Relaxed structures from a DFT study of gaseous Rh(allyl); name: (allyl)rhodium

They can include metastable forms and fragments. An ion may have rearranged or come apart. Learned potentials proposed many of the starting structures.

The neutral form of Rh(allyl) (3 C, 5 H and 1 Rh atoms, singlet), relaxed in ωB97X-D3(BJ):
9
pbc="F F F"
Rh 0.665 -1.456 -0.266
C 0.883 0.546 -0.622
C 0.085 0.313 0.539
C -1.057 -0.508 0.297
H 0.404 0.794 -1.568
H 1.87 0.984 -0.489
H 0.424 0.561 1.54
H -1.673 -0.333 -0.585
H -1.6 -0.901 1.153

The cation of Rh(allyl) (3 C, 5 H and 1 Rh atoms, charge +1, doublet), relaxed in ωB97X-D3(BJ):
9
pbc="F F F"
Rh 0.651 -1.484 -0.32
C 0.874 0.584 -0.594
C 0.064 0.351 0.538
C -1.068 -0.465 0.319
H 0.409 0.74 -1.567
H 1.871 0.995 -0.473
H 0.441 0.526 1.542
H -1.635 -0.364 -0.606
H -1.606 -0.884 1.162

The anion of Rh(allyl) (3 C, 5 H and 1 Rh atoms, charge -1, doublet), relaxed in ωB97X-D3(BJ):
9
pbc="F F F"
Rh 0.637 -1.467 -0.297
C 0.89 0.538 -0.621
C 0.094 0.304 0.543
C -1.064 -0.498 0.294
H 0.412 0.826 -1.559
H 1.887 0.956 -0.487
H 0.447 0.525 1.547
H -1.694 -0.289 -0.572
H -1.608 -0.895 1.151
